Relaxed surfaces of TcV6Ru (I4/mmm)

Miller indices refer to the conventional cell with roughly a = 4.2 Å, c = 11.9 Å. A slab's termination, or an adsorbate's site, needn't be the most stable one. Unless it was free, the lattice is the bulk crystal's, which may come from another functional.

A (100) slab (5 Ru, 5 Tc and 30 V atoms), relaxed in r2SCAN:
40
Lattice="4.2033 0 0 0 11.9913 0 0 0 22.9666" pbc="T T F"
Tc 0 0 7.346
V 2.102 1.496 7.324
V 0 2.991 7.34
V 2.102 4.5 7.334
V 2.102 7.491 7.334
V 0 9 7.34
V 2.102 10.495 7.324
Ru 0 5.996 7.383
Ru 2.102 0 9.377
V 0 1.511 9.378
V 2.102 2.998 9.367
V 0 4.478 9.375
Tc 2.102 5.996 9.385
V 0 7.514 9.375
V 2.102 8.993 9.367
V 0 10.481 9.378
Tc 0 0 11.483
V 2.102 1.512 11.483
V 0 2.995 11.483
V 2.102 4.488 11.483
Ru 0 5.996 11.483
V 2.102 7.504 11.483
V 0 8.996 11.483
V 2.102 10.48 11.483
Ru 2.102 0 13.589
V 0 1.511 13.589
V 2.102 2.998 13.6
V 0 4.478 13.592
Tc 2.102 5.996 13.581
V 0 7.514 13.592
V 2.102 8.993 13.6
V 0 10.481 13.589
Tc 0 0 15.62
V 2.102 1.496 15.642
V 0 2.991 15.626
V 2.102 4.5 15.633
Ru 0 5.996 15.584
V 2.102 7.491 15.633
V 0 9 15.626
V 2.102 10.495 15.642

A (114) slab (5 Ru, 5 Tc and 30 V atoms), relaxed in r2SCAN:
40
Lattice="5.9443 0 0 2.9722 8.4429 0 0 0 23.0165" pbc="T T F"
V 1.494 0.046 7.342
V 4.45 0.046 7.342
V 2.972 6.388 7.315
V 5.944 6.377 7.318
Ru 2.972 2.201 7.406
Tc 5.944 2.188 7.39
V 4.463 4.261 7.353
V 7.426 4.261 7.353
Tc 2.972 0.048 9.393
Ru 5.944 0.052 9.395
V 1.481 2.184 9.396
V 4.464 2.184 9.396
V 2.972 4.314 9.397
V 5.944 4.302 9.398
V 4.456 6.394 9.38
V 7.432 6.394 9.38
V 1.487 0.098 11.527
V 4.458 0.098 11.527
V 2.972 2.201 11.5
V 5.944 2.202 11.517
V 4.459 4.305 11.489
V 7.43 4.305 11.489
Tc 2.972 6.423 11.508
Ru 5.944 6.423 11.508
V 2.972 0.101 13.619
V 5.944 0.089 13.619
V 1.492 2.219 13.62
V 4.453 2.219 13.62
Ru 2.972 4.351 13.621
Tc 5.944 4.355 13.623
V 4.456 6.451 13.636
V 7.432 6.451 13.636
Tc 2.972 2.215 15.627
Ru 5.944 2.202 15.61
V 1.491 0.142 15.664
V 4.454 0.142 15.664
V 4.467 4.357 15.675
V 7.422 4.357 15.675
V 2.972 6.457 15.702
V 5.944 6.468 15.699

A (001) slab (3 Ru, 3 Tc and 18 V atoms), relaxed in r2SCAN with the first 12 atoms held:
24
Lattice="4.2033 0 0 0 4.2033 0 0 0 31.0619" pbc="T T F"
V 2.102 0 11.791
V 0 2.102 11.791
V 0 0 13.284
V 2.102 2.102 13.276
V 2.102 0 14.769
V 0 2.102 14.769
Tc 0 0 16.277
Ru 2.102 2.102 16.277
V 2.102 0 17.786
V 0 2.102 17.786
V 0 0 19.271
V 2.102 2.102 19.279
V 0 0 7.369
V 2.102 2.102 7.356
V 2.102 0 8.751
V 0 2.102 8.751
Ru 0 0 10.29
Tc 2.102 2.102 10.278
V 2.102 0 20.724
V 0 2.102 20.724
Ru 0 0 22.322
Tc 2.102 2.102 22.317
V 2.102 0 23.655
V 0 2.102 23.655

A (101) slab (3 Ru, 3 Tc and 18 V atoms), relaxed in r2SCAN with the first 10 atoms held:
24
Lattice="4.2033 0 0 -2.1016 6.3533 0 0 0 25.9608" pbc="T T F"
V 2.102 2.844 10.748
Ru 0 4.268 11.247
V 2.102 5.692 11.746
V 2.102 0.747 12.24
V 0 2.149 12.731
Tc 2.102 3.572 13.23
V 0 4.996 13.729
V 0 0.044 14.22
V 2.102 1.453 14.714
Ru 0 2.877 15.213
Ru 0 5.833 7.474
V 0 0.705 7.905
V 2.102 2.19 8.332
V 0 3.577 8.799
Tc 2.102 4.946 9.25
V 2.102 0.062 9.757
V 0 1.429 10.244
V 2.102 4.289 15.722
V 0 5.701 16.209
V 0 0.744 16.755
Tc 2.102 2.163 17.155
V 0 3.583 17.665
V 2.102 4.935 18.082
V 2.102 0.043 18.426

A (112) slab (8 Ru, 8 Tc and 48 V atoms), relaxed in r2SCAN:
64
Lattice="5.9443 0 0 0 13.3838 0 0 0 25.2152" pbc="T T F"
V 2.972 2.642 7.511
V 0 2.752 7.521
V 1.488 0.731 8.043
V 4.456 0.731 8.043
V 1.513 7.275 8.097
V 4.432 7.275 8.097
Ru 0 5.448 8.64
Tc 2.972 5.448 8.621
Tc 2.972 12.132 8.689
Ru 0 12.151 8.698
V 1.471 10.119 9.249
V 4.474 10.119 9.249
V 1.489 3.349 9.294
V 4.455 3.349 9.294
V 0 8.1 9.885
V 2.972 8.083 9.892
V 0 1.379 9.972
V 2.972 1.361 9.979
V 1.487 6.061 10.605
V 4.458 6.061 10.605
V 1.491 12.743 10.629
V 4.453 12.743 10.629
Tc 0 4.053 11.297
Ru 2.972 4.051 11.295
Tc 0 10.737 11.263
Ru 2.972 10.735 11.269
V 1.488 8.735 11.914
V 4.456 8.735 11.914
V 1.485 2.027 11.963
V 4.46 2.027 11.963
V 0 0.025 12.625
V 2.972 0.031 12.636
V 0 6.753 12.579
V 2.972 6.758 12.59
V 1.488 4.757 13.253
V 4.457 4.757 13.253
V 1.484 11.432 13.301
V 4.46 11.432 13.301
Ru 0 2.733 13.921
Tc 2.972 2.73 13.918
Ru 0 9.433 13.946
Tc 2.972 9.431 13.952
V 1.485 0.723 14.61
V 4.459 0.723 14.61
V 1.481 7.425 14.587
V 4.463 7.425 14.587
V 0 5.422 15.236
V 2.972 5.404 15.243
V 0 12.085 15.323
V 2.972 12.067 15.331
V 1.483 3.435 15.921
V 4.461 3.435 15.921
V 1.501 10.049 15.966
V 4.443 10.049 15.966
Tc 0 8.035 16.526
Ru 2.972 8.016 16.518
Tc 0 1.336 16.594
Ru 2.972 1.335 16.576
V 1.46 12.892 17.118
V 4.485 12.892 17.118
V 1.484 6.052 17.172
V 4.46 6.052 17.172
V 2.972 4.031 17.694
V 0 4.141 17.704

A (110) slab (4 Ru, 4 Tc and 24 V atoms), relaxed in r2SCAN with the first 16 atoms held:
32
Lattice="5.9443 0 0 -2.9722 5.9956 0 0 0 24.9626" pbc="T T F"
V 1.486 1.509 10.252
V 4.458 1.509 10.252
V -1.486 4.487 10.252
V 1.486 4.487 10.252
Ru 0 0 11.738
Tc 2.972 0 11.738
V 0 3.002 11.738
V 2.972 2.994 11.738
V 1.486 1.509 13.224
V 4.458 1.509 13.224
V -1.486 4.487 13.224
V 1.486 4.487 13.224
Tc 0 0 14.71
Ru 2.972 0 14.71
V 0 2.994 14.71
V 2.972 3.002 14.71
V 1.454 1.58 7.409
V 4.49 1.58 7.409
V -1.518 4.416 7.409
V 1.518 4.416 7.409
Tc 0 0 8.721
Ru 2.972 0 8.705
V 0 3.001 8.745
V 2.972 2.994 8.745
V 1.48 1.493 16.224
V 4.465 1.493 16.224
V -1.492 4.503 16.224
V 1.492 4.503 16.224
V 2.972 2.932 17.546
V 0 3.064 17.546
Ru 0 0 17.558
Tc 2.972 0 17.564

A (116) slab (14 Ru, 14 Tc and 84 V atoms), relaxed in r2SCAN:
112
Lattice="5.9443 0 0 0 21.4897 0 0 0 26.1693" pbc="T T F"
Ru 0 3.488 7.49
Tc 2.972 3.477 7.498
V 1.504 5.358 7.819
V 4.44 5.358 7.819
V 1.489 16.241 7.927
V 4.456 16.241 7.927
V 0 7.469 8.18
V 2.972 7.471 8.176
V 0 18.236 8.17
V 2.972 18.229 8.164
V 1.493 9.488 8.561
V 4.451 9.488 8.561
V 1.492 20.311 8.557
V 4.452 20.311 8.557
Tc 0 0.842 8.97
Ru 2.972 0.855 8.99
Tc 0 11.567 8.998
Ru 2.972 11.575 9.023
V 1.481 13.588 9.27
V 4.463 13.588 9.27
V 1.494 2.939 9.364
V 4.45 2.939 9.364
V 0 15.77 9.736
V 2.972 15.769 9.731
V 0 5.032 9.831
V 2.972 5.026 9.839
V 1.482 7.087 10.21
V 4.462 7.087 10.21
V 1.485 17.849 10.181
V 4.46 17.849 10.181
Ru 0 9.128 10.612
Tc 2.972 9.127 10.611
Ru 0 19.902 10.598
Tc 2.972 19.901 10.594
V 1.479 0.48 10.993
V 4.465 0.48 10.993
V 1.482 11.218 10.996
V 4.463 11.218 10.996
V 0 2.539 11.438
V 0 13.288 11.358
V 2.972 13.303 11.369
V 2.972 2.546 11.458
V 1.487 15.35 11.801
V 4.457 15.35 11.801
V 1.485 4.619 11.869
V 4.459 4.619 11.869
Tc 0 17.432 12.243
Ru 2.972 17.434 12.244
Tc 0 6.7 12.303
Ru 2.972 6.702 12.305
V 1.488 8.771 12.721
V 4.457 8.771 12.721
V 1.487 19.52 12.691
V 4.457 19.52 12.691
V 0 0.09 13.091
V 2.972 0.081 13.078
V 0 10.83 13.091
V 2.972 10.83 13.079
V 1.485 12.889 13.448
V 4.46 12.889 13.448
V 1.485 2.141 13.478
V 4.459 2.141 13.478
Ru 0 4.227 13.925
Tc 2.972 4.229 13.926
Ru 0 14.959 13.864
Tc 2.972 14.961 13.866
V 1.487 17.042 14.3
V 4.457 17.042 14.3
V 1.485 6.311 14.368
V 4.459 6.311 14.368
V 0 19.115 14.711
V 2.972 19.121 14.732
V 0 8.358 14.8
V 2.972 8.373 14.811
V 1.49 10.442 15.173
V 4.454 10.442 15.173
V 1.493 21.181 15.177
V 4.451 21.181 15.177
Tc 0 1.76 15.575
Ru 2.972 1.759 15.571
Tc 0 12.534 15.558
Ru 2.972 12.533 15.558
V 1.488 3.812 15.988
V 4.457 3.812 15.988
V 1.49 14.573 15.96
V 4.455 14.573 15.96
V 0 16.635 16.33
V 2.972 16.628 16.338
V 0 5.892 16.438
V 2.972 5.891 16.434
V 1.478 18.722 16.806
V 4.466 18.722 16.806
V 1.491 8.073 16.9
V 4.453 8.073 16.9
Ru 0 10.085 17.147
Tc 2.972 10.093 17.172
Ru 0 20.805 17.179
Tc 2.972 20.819 17.199
V 1.48 1.349 17.612
V 4.464 1.349 17.612
V 1.479 12.172 17.608
V 4.465 12.172 17.608
V 0 3.432 18.005
V 2.972 3.424 18
V 0 14.19 17.993
V 2.972 14.191 17.99
V 1.484 5.419 18.242
V 4.461 5.419 18.242
V 1.468 16.303 18.351
V 4.477 16.303 18.351
Tc 0 18.183 18.671
Ru 2.972 18.173 18.679

A (314) slab (9 Ru, 9 Tc and 54 V atoms), relaxed in r2SCAN:
72
Lattice="6.6919 0 0 2.6401 13.0271 0 0 0 24.2889" pbc="T T F"
V 3.528 0.056 7.441
Tc 5.452 1.628 7.444
V 2.71 5.013 7.423
V 2.054 9.834 7.429
V 4.035 11.482 7.422
V 0.705 3.314 7.466
V 4.819 6.535 7.452
Ru 6.792 8.158 7.463
V 1.395 1.059 8.468
V 3.373 2.733 8.483
Ru 5.386 4.355 8.499
V 7.409 5.978 8.495
V 2.726 7.592 8.476
V 4.696 9.222 8.464
Tc 6.71 10.873 8.491
V 8.719 12.465 8.499
Ru 4.046 0.53 9.72
V 6.055 2.12 9.711
V 1.355 3.766 9.687
V 3.334 5.431 9.694
Tc 5.363 7.042 9.714
V 7.4 8.661 9.714
V 2.679 10.284 9.692
V 4.67 11.933 9.683
V 2.054 1.605 10.928
Tc 4.044 3.238 10.928
V 6.053 4.874 10.925
V 1.361 6.516 10.937
V 3.374 8.129 10.937
Ru 5.377 9.752 10.923
V 7.376 11.395 10.938
V 2.689 13.021 10.944
V 6.73 2.703 12.137
V 2.016 4.334 12.111
Ru 4.052 5.96 12.144
V 3.343 10.848 12.102
Tc 5.372 12.473 12.144
V 4.761 1.072 12.187
V 6.088 7.586 12.178
V 8.065 9.217 12.152
V 8.054 11.926 13.345
V 0.727 0.525 13.351
Ru 2.727 2.168 13.366
V 4.729 3.791 13.352
V 6.742 5.404 13.351
V 2.051 7.045 13.363
Tc 4.06 8.682 13.361
V 6.05 10.315 13.36
V 5.425 1.636 14.597
V 0.704 3.259 14.575
Tc 2.741 4.878 14.575
V 4.769 6.489 14.595
V 6.748 8.154 14.602
V 2.048 9.799 14.578
Ru 4.057 11.39 14.568
V 6.074 13.014 14.606
Tc 1.393 1.047 15.798
V 3.408 2.697 15.825
V 5.378 4.328 15.813
V 7.387 5.942 15.794
Ru 2.717 7.565 15.789
V 4.731 9.187 15.806
V 6.708 10.861 15.821
V 8.716 12.482 15.79
Ru 1.311 3.762 16.826
V 3.284 5.385 16.837
V 7.399 8.606 16.823
Tc 2.652 10.292 16.845
V 4.576 11.864 16.848
V 4.069 0.438 16.867
V 6.049 2.086 16.86
V 5.394 6.907 16.866

A (104) slab (9 Ru, 9 Tc and 54 V atoms), relaxed in r2SCAN:
72
Lattice="4.2033 0 0 0 20.6512 0 0 0 24.3388" pbc="T T F"
V 2.102 0.824 7.422
V 2.102 3.409 7.391
V 2.102 11.168 7.435
V 2.102 13.703 7.388
V 2.102 5.975 7.454
Ru 2.102 8.687 7.506
V 2.102 16.307 7.475
Tc 2.102 19.019 7.472
V 0 1.824 8.48
V 0 4.394 8.52
Tc 0 6.909 8.495
V 0 9.531 8.488
V 0 12.144 8.487
V 0 14.71 8.496
Ru 0 17.247 8.491
V 0 19.865 8.492
V 2.102 0.13 9.701
V 2.102 2.679 9.718
Ru 2.102 5.248 9.735
V 2.102 7.859 9.73
V 2.102 10.459 9.713
V 2.102 12.992 9.717
Tc 2.102 15.569 9.711
V 2.102 18.215 9.702
V 0 0.968 10.947
V 0 8.689 10.938
V 0 19.03 10.936
Tc 0 3.545 10.968
V 0 6.124 10.978
V 0 11.288 10.951
Ru 0 13.874 10.959
V 0 16.46 10.956
V 2.102 9.568 12.128
V 2.102 17.319 12.148
V 2.102 19.905 12.115
Ru 2.102 1.83 12.169
V 2.102 4.406 12.223
V 2.102 6.991 12.19
Tc 2.102 12.155 12.169
V 2.102 14.743 12.211
Tc 0 0.114 13.37
V 0 2.691 13.392
V 0 5.281 13.402
V 0 7.851 13.382
Ru 0 10.437 13.38
V 0 13.022 13.388
V 0 15.622 13.401
V 0 18.186 13.361
V 2.102 0.981 14.621
V 2.102 3.529 14.638
V 2.102 6.096 14.636
Tc 2.102 8.742 14.628
V 2.102 11.318 14.621
V 2.102 13.852 14.625
V 2.102 16.451 14.609
Ru 2.102 19.062 14.604
V 0 4.445 15.847
Ru 0 7.064 15.848
V 0 9.601 15.843
Tc 0 17.402 15.844
V 0 19.917 15.819
V 0 1.835 15.859
V 0 12.167 15.852
V 0 14.78 15.851
Ru 2.102 15.624 16.832
V 2.102 0.25 16.948
V 2.102 2.836 16.916
Tc 2.102 5.292 16.867
V 2.102 8.003 16.864
V 2.102 13.143 16.904
V 2.102 18.335 16.885
V 2.102 10.607 16.951

A (213) slab (7 Ru, 7 Tc and 42 V atoms), relaxed in r2SCAN with the first 20 atoms held:
56
Lattice="6.6919 0 0 1.3201 9.3057 0 0 0 26.2488" pbc="T T F"
Ru 4.052 7.02 11.106
V 2.04 5.406 11.314
V 6.734 3.791 11.529
V 4.744 2.175 11.748
Tc 2.732 0.562 11.956
V 2.04 8.254 12.165
V 6.741 6.638 12.383
V 4.744 5.023 12.598
Ru 2.732 3.41 12.807
V 0.72 1.796 13.015
V 5.414 0.181 13.23
V 4.744 7.871 13.449
Tc 2.732 6.258 13.657
V 0.72 4.644 13.866
V 5.421 3.028 14.084
V 3.423 1.413 14.299
Ru 2.732 9.105 14.508
V 7.412 7.492 14.716
V 5.414 5.877 14.931
V 3.423 4.261 15.15
V 2.73 8.232 7.519
V 7.426 6.641 7.662
Ru 5.46 4.983 7.87
V 3.48 3.385 8.08
V 1.384 1.745 8.228
V 6.087 0.107 8.407
Tc 5.44 7.818 8.599
V 3.385 6.189 8.748
V 1.399 4.53 8.963
V 6.089 2.948 9.189
Ru 4.072 1.35 9.37
V 3.364 9.019 9.613
V 1.369 7.393 9.831
V 6.073 5.777 10.039
Tc 4.042 4.17 10.254
V 2.029 2.559 10.44
V 6.742 0.942 10.663
V 6.061 8.631 10.886
Tc 1.43 2.646 15.367
V 6.097 1.045 15.583
V 5.413 8.745 15.824
V 3.431 7.11 16.026
Ru 1.418 5.497 16.212
V 6.095 3.899 16.413
V 4.088 2.293 16.656
V 2.108 0.648 16.913
Tc 1.4 8.321 17.082
V 6.077 6.739 17.264
V 4.061 5.12 17.509
V 2.025 3.452 17.695
Ru 6.691 1.858 17.818
V 4.779 0.214 18.009
V 4.076 7.84 18.214
V 1.943 6.27 18.405
Tc 6.684 4.708 18.602
V 4.775 3.104 18.739

A (105) slab (10 Ru, 10 Tc and 60 V atoms), relaxed in r2SCAN:
80
Lattice="4.2033 0 0 0 24.1967 0 0 0 24.9752" pbc="T T F"
Ru 0 3.005 7.477
V 0 5.368 7.671
V 2.102 17.555 7.807
V 0 7.998 7.898
V 2.102 20.039 7.884
V 0 10.536 8.23
V 2.102 22.673 8.243
Tc 2.102 1.119 8.452
Tc 0 13.244 8.489
V 2.102 3.681 8.566
V 0 15.747 8.681
V 2.102 6.272 8.788
V 0 18.386 8.872
V 2.102 8.848 9.1
V 0 20.939 9.103
Ru 0 23.479 9.347
Ru 2.102 11.373 9.359
V 0 1.855 9.598
V 2.102 13.953 9.578
V 0 4.476 9.883
V 2.102 16.569 9.887
V 0 7.019 10.109
V 2.102 19.121 10.147
Tc 0 9.588 10.394
Tc 2.102 21.683 10.395
V 2.102 0.097 10.66
V 0 12.223 10.652
V 2.102 2.618 10.914
V 0 14.749 10.928
V 2.102 5.201 11.175
V 0 17.291 11.209
Ru 2.102 7.767 11.431
Ru 0 19.872 11.476
V 2.102 10.347 11.722
V 0 22.443 11.719
V 0 0.802 11.977
V 2.102 12.906 11.961
V 0 3.37 12.182
V 2.102 15.473 12.212
Tc 0 5.944 12.472
Tc 2.102 18.039 12.504
V 0 8.51 12.763
V 2.102 20.614 12.793
V 0 11.077 13.014
V 2.102 23.181 12.998
V 2.102 1.541 13.256
V 0 13.636 13.253
Ru 2.102 4.111 13.499
Ru 0 16.217 13.545
V 2.102 6.693 13.766
V 0 18.783 13.8
V 2.102 9.235 14.048
V 0 21.366 14.061
V 2.102 11.76 14.324
V 0 23.886 14.315
Tc 0 2.3 14.58
Tc 2.102 14.396 14.582
V 0 4.862 14.829
V 2.102 16.964 14.866
V 0 7.414 15.089
V 2.102 19.508 15.092
V 0 10.031 15.397
V 2.102 22.128 15.377
Ru 2.102 0.505 15.628
Ru 0 12.611 15.616
V 2.102 3.044 15.873
V 0 15.135 15.875
V 2.102 5.598 16.103
V 0 17.711 16.187
V 2.102 8.237 16.294
V 0 20.303 16.409
Tc 2.102 10.74 16.486
Tc 0 22.865 16.523
V 0 1.31 16.732
V 2.102 13.448 16.745
V 0 3.944 17.091
V 2.102 15.986 17.078
V 0 6.428 17.169
V 2.102 18.615 17.304
Ru 2.102 20.979 17.498

A (211) slab (12 Ru, 12 Tc and 72 V atoms), relaxed in r2SCAN:
96
Lattice="8.9508 0 0 -4.0846 12.7453 0 0 0 25.7025" pbc="T T F"
Ru -0.055 8.325 7.496
V 6.391 4.135 7.719
V 4.352 10.448 7.695
V 2.072 6.258 7.941
V 0.089 12.551 7.913
V -0.562 1.902 8.135
V -2.452 8.283 8.086
Tc 4.022 4.011 8.301
Tc 2.024 10.316 8.3
V -0.423 6.152 8.462
V -2.428 12.474 8.53
V 5.999 1.86 8.682
V 3.969 8.217 8.685
V 1.545 3.994 8.896
V -0.548 10.338 8.894
Ru 5.973 6.075 9.124
Ru 3.92 12.432 9.093
V 3.523 1.759 9.324
V 1.462 8.136 9.405
V -1.048 3.849 9.563
V -3.078 10.22 9.571
V 3.464 5.987 9.825
V 1.431 12.338 9.803
Tc 1.008 1.714 9.998
Tc -1.059 8.073 10.106
V 5.434 3.783 10.325
V 3.411 10.152 10.337
V 0.962 5.892 10.512
V -1.084 12.265 10.494
V 7.446 1.639 10.776
V 5.399 8.015 10.784
Ru 2.951 3.72 10.989
Ru 0.912 10.086 11.018
V -1.537 5.808 11.217
V -3.576 12.192 11.195
V 4.98 1.549 11.454
V 2.953 7.926 11.505
V 0.462 3.649 11.692
V -1.579 10.019 11.712
Tc 4.94 5.731 11.943
Tc 2.9 12.106 11.928
V 2.5 1.463 12.129
V 0.457 7.827 12.176
V 6.94 3.569 12.396
V 4.904 9.942 12.404
V 2.445 5.668 12.598
V 0.395 12.044 12.584
Ru 0.009 1.392 12.825
Ru -2.051 7.753 12.877
V 4.463 3.477 13.105
V 2.428 9.846 13.119
V -0.031 5.576 13.306
V -2.08 11.948 13.299
V 6.451 1.318 13.527
V 4.409 7.682 13.574
Tc 1.968 3.415 13.76
Tc -0.076 9.785 13.774
V 6.447 5.496 14.01
V 4.403 11.871 13.99
V 3.955 1.219 14.198
V 1.929 7.596 14.248
V -0.505 3.337 14.485
V -2.551 9.698 14.508
Ru 3.957 5.425 14.714
Ru 1.912 11.805 14.685
V 1.509 1.13 14.919
V -0.538 7.506 14.927
V 5.946 3.253 15.191
V 3.908 9.625 15.208
V 1.474 5.362 15.378
V -0.587 11.738 15.365
Tc 7.968 1.072 15.596
Tc 5.901 7.431 15.705
V 3.444 3.158 15.878
V 1.393 9.552 15.899
V -0.995 5.296 16.139
V -3.049 11.67 16.132
V 5.446 1.009 16.298
V 3.386 7.386 16.378
Ru 0.935 3.07 16.578
Ru -1.096 9.459 16.609
V 5.364 5.151 16.807
V 3.372 11.552 16.809
V 2.939 0.928 17.017
V 0.909 7.285 17.021
V 7.331 2.993 17.24
V 5.251 9.416 17.172
Tc 2.886 5.134 17.402
Tc 0.8 11.575 17.403
V 0.41 0.862 17.616
V -1.481 7.243 17.568
V 4.836 2.887 17.761
V 2.735 9.339 17.789
V 0.518 5.01 17.984
V -1.528 11.442 18.007
Ru 6.963 0.82 18.207

A (110) slab (8 Ru, 8 Tc and 48 V atoms), relaxed in r2SCAN:
64
Lattice="5.9443 0 0 0 11.9913 0 0 0 26.4487" pbc="T T F"
V 1.513 7.428 7.483
V 4.432 7.428 7.483
V 1.46 10.559 7.483
V 4.485 10.559 7.483
Tc 2.972 6.058 8.735
Tc 0 11.929 8.735
Ru 0 6.074 8.757
V 0 9.004 8.778
V 2.972 8.983 8.778
Ru 2.972 11.913 8.757
V 2.972 2.934 8.908
V 0 3.062 8.908
V 1.482 1.528 10.218
V 4.462 1.528 10.218
V 1.49 4.467 10.218
V 4.454 4.467 10.218
V 1.487 7.494 10.281
V 4.458 7.494 10.281
V 1.485 10.493 10.281
V 4.459 10.493 10.281
Ru 0 0.01 11.746
V 0 3.002 11.718
V 2.972 2.994 11.718
Ru 2.972 5.986 11.746
Tc 2.972 0.007 11.751
Tc 0 5.989 11.751
V 0 8.987 11.768
V 2.972 9 11.768
V 1.487 1.508 13.22
V 4.458 1.508 13.22
V 1.485 4.488 13.22
V 4.459 4.488 13.22
V 1.487 7.503 13.229
V 4.458 7.503 13.229
V 1.485 10.483 13.229
V 4.459 10.483 13.229
V 0 2.991 14.681
V 2.972 3.004 14.681
Ru 0 6.006 14.703
Tc 2.972 6.002 14.698
V 0 8.998 14.73
V 2.972 8.989 14.73
Tc 0 11.985 14.698
Ru 2.972 11.981 14.703
V 1.487 1.498 16.167
V 4.458 1.498 16.167
V 1.485 4.497 16.167
V 4.459 4.497 16.167
V 1.482 7.524 16.231
V 4.462 7.524 16.231
V 1.49 10.463 16.231
V 4.454 10.463 16.231
V 2.972 8.93 17.541
V 0 9.057 17.541
Ru 0 0.078 17.692
Tc 2.972 0.062 17.713
V 0 3.009 17.67
V 2.972 2.987 17.67
Tc 0 5.934 17.713
Ru 2.972 5.917 17.692
V 1.513 1.433 18.966
V 4.432 1.433 18.966
V 1.46 4.563 18.966
V 4.485 4.563 18.966
